Relaxed point defects in NaSiSr4S4 (Pban)

Each is one defect in a periodic cell, named by the atoms that it adds and removes. Nearby atoms may have rearranged, and its site needn't be the most stable one. Unless it was free, the lattice is the bulk crystal's, which may come from another functional.

One S vacancy (Na16S63Si16Sr64), relaxed in r2SCAN:
159
Lattice="-12.0823 0 0 18.1234 12.008 0 0 0 -29.6538" pbc="T T T"
Si -8.357 2.143 -28.777
Si 5.379 3.853 -28.779
Si 8.392 8.131 -28.776
Si 2.349 8.171 -28.764
Si 6.704 9.804 -28.78
Si 12.76 9.86 -28.767
Si -2.347 2.175 -28.745
Si -0.678 3.86 -28.749
Na -5.406 1.158 -28.148
Na -3.662 4.848 -28.145
Na 2.377 4.792 -28.126
Na -0.638 7.182 -28.144
Na 5.396 7.151 -28.143
Na 9.647 10.851 -28.132
Na 15.769 10.868 -28.125
Na 0.548 1.21 -27.971
S -5.911 1.422 -25.394
Sr -8.895 1.566 -25.431
Sr -2.94 1.571 -25.414
Sr 5.923 4.439 -25.41
Sr -0.13 4.47 -25.41
S -3.154 4.579 -25.395
S 2.886 4.566 -25.39
S -0.129 7.428 -25.393
S 5.911 7.424 -25.396
Sr 2.9 7.57 -25.409
Sr 8.944 7.569 -25.409
Sr 6.156 10.393 -25.432
Sr 12.198 10.433 -25.411
S 9.182 10.581 -25.389
S 15.23 10.582 -25.386
S -9.037 1.522 -22.415
Sr -6.004 1.479 -22.389
S -2.979 1.523 -22.4
Sr 0.032 1.485 -22.366
Sr -3.068 4.523 -22.395
S -0.048 4.477 -22.4
Sr 2.973 4.523 -22.396
S 5.993 4.478 -22.397
Sr -0.046 7.488 -22.39
S 2.973 7.527 -22.396
Sr 5.994 7.484 -22.393
S 9.013 7.527 -22.396
S 6.082 10.499 -22.415
Sr 9.1 10.527 -22.397
S 12.122 10.486 -22.396
Sr 15.141 10.527 -22.396
Sr -9.05 1.507 -19.369
S -6.032 1.496 -19.369
Sr -3.014 1.507 -19.366
S 0.009 1.497 -19.374
S -3.038 4.509 -19.368
Sr -0.018 4.502 -19.365
S 3.002 4.508 -19.368
Sr 6.023 4.499 -19.368
S -0.018 7.5 -19.367
Sr 3.003 7.511 -19.368
S 6.023 7.501 -19.37
Sr 9.044 7.512 -19.368
Sr 6.052 10.5 -19.369
S 9.072 10.515 -19.369
Sr 12.093 10.501 -19.368
S 15.115 10.514 -19.368
S -9.061 1.503 -16.345
Sr -6.041 1.501 -16.339
S -3.019 1.503 -16.344
Sr 0.001 1.501 -16.339
Sr -3.026 4.505 -16.34
S -0.005 4.502 -16.344
Sr 3.016 4.505 -16.34
S 6.036 4.503 -16.344
Sr -0.005 7.505 -16.339
S 3.015 7.507 -16.344
Sr 6.036 7.505 -16.34
S 9.056 7.507 -16.344
S 6.043 10.508 -16.346
Sr 9.063 10.509 -16.341
S 12.084 10.507 -16.344
Sr 15.104 10.509 -16.34
Sr -9.065 1.501 -13.313
S -6.045 1.503 -13.317
Sr -3.024 1.5 -13.313
S -0.004 1.503 -13.317
S -3.017 4.502 -13.317
Sr 0.003 4.505 -13.314
S 3.024 4.502 -13.317
Sr 6.044 4.505 -13.314
S 0.003 7.507 -13.317
Sr 3.024 7.504 -13.314
S 6.044 7.508 -13.318
Sr 9.065 7.505 -13.315
Sr 6.037 10.509 -13.314
S 9.058 10.507 -13.317
Sr 12.079 10.509 -13.314
S 15.099 10.506 -13.317
S -9.075 1.496 -10.29
Sr -6.054 1.507 -10.286
S -3.034 1.495 -10.291
Sr -0.013 1.508 -10.285
Sr -3.005 4.498 -10.288
S 0.016 4.51 -10.292
Sr 3.036 4.498 -10.286
S 6.057 4.51 -10.294
Sr 0.016 7.512 -10.287
S 3.037 7.499 -10.292
Sr 6.057 7.512 -10.288
S 9.078 7.5 -10.294
S 6.028 10.515 -10.291
Sr 9.049 10.503 -10.286
S 12.069 10.514 -10.291
Sr 15.09 10.502 -10.286
Sr -9.102 1.481 -7.255
S -6.082 1.524 -7.261
Sr -3.06 1.481 -7.26
S -0.041 1.525 -7.257
S -2.973 4.481 -7.266
Sr 0.046 4.524 -7.26
S 3.067 4.481 -7.261
Sr 6.086 4.524 -7.264
S 0.048 7.529 -7.263
Sr 3.067 7.485 -7.261
S 6.088 7.529 -7.264
Sr 9.108 7.486 -7.265
Sr 6.001 10.529 -7.259
S 9.02 10.486 -7.261
Sr 12.042 10.529 -7.26
S 15.062 10.485 -7.26
S -3.139 1.429 -4.259
Sr -2.902 4.44 -4.257
S 0.13 4.578 -4.258
S 6.169 4.578 -4.27
S 3.15 7.432 -4.259
S 9.195 7.433 -4.271
Sr 0.121 7.573 -4.254
Sr 6.164 7.57 -4.252
S 5.92 10.581 -4.256
S 11.962 10.583 -4.258
S -9.184 1.426 -4.246
Sr -6.152 1.57 -4.248
Sr -0.113 1.569 -4.241
Sr 3.142 4.436 -4.248
Sr 8.95 10.44 -4.249
Sr 14.991 10.442 -4.247
Na -9.713 1.167 -1.491
Na -3.633 1.188 -1.519
Na 0.632 4.823 -1.518
Na 6.689 4.844 -1.531
Na 3.655 7.182 -1.52
Na 9.699 7.163 -1.535
Na 5.425 10.819 -1.516
Na 11.451 10.843 -1.518
Si -6.695 2.172 -0.893
Si 3.702 3.845 -0.875
Si -2.33 3.858 -0.879
Si 6.736 8.108 -0.889
Si 0.689 8.173 -0.879
Si 8.377 9.828 -0.878
Si 14.437 9.869 -0.864
Si -0.668 2.15 -0.832
